Relaxed point defects in Sc2AlSi2 (P4/mbm)

Each is one defect in a periodic cell, named by the atoms that it adds and removes. Nearby atoms may have rearranged, and its site needn't be the most stable one. Unless it was free, the lattice is the bulk crystal's, which may come from another functional.

One interstitial H atom (Al4HSc8Si8), relaxed in r2SCAN with the lattice free:
21
Lattice="-13.1466 0 0 19.7199 0 4.011 -19.7199 6.5733 0" pbc="T T T"
Al -3.29 3.282 1.859
Si -2.455 0.83 1.994
Si 4.119 0.83 2.015
Si -5.742 2.447 1.994
Si 0.831 2.447 2.015
Si -13.984 4.117 1.994
Si -7.41 4.117 2.015
Si -17.271 5.735 1.994
Si -10.698 5.735 2.015
Al -19.723 6.569 2.004
Al -13.15 6.569 2.004
Al -9.863 3.282 2.15
Sc 15.262 1.13 4.01
Sc 8.719 1.18 4.01
Sc 5.436 2.115 4.01
Sc 11.959 2.144 4.01
H 9.857 3.282 4.01
Sc -5.392 4.42 4.01
Sc 1.132 4.45 4.01
Sc -8.695 5.434 4.01
Sc -2.152 5.385 4.01
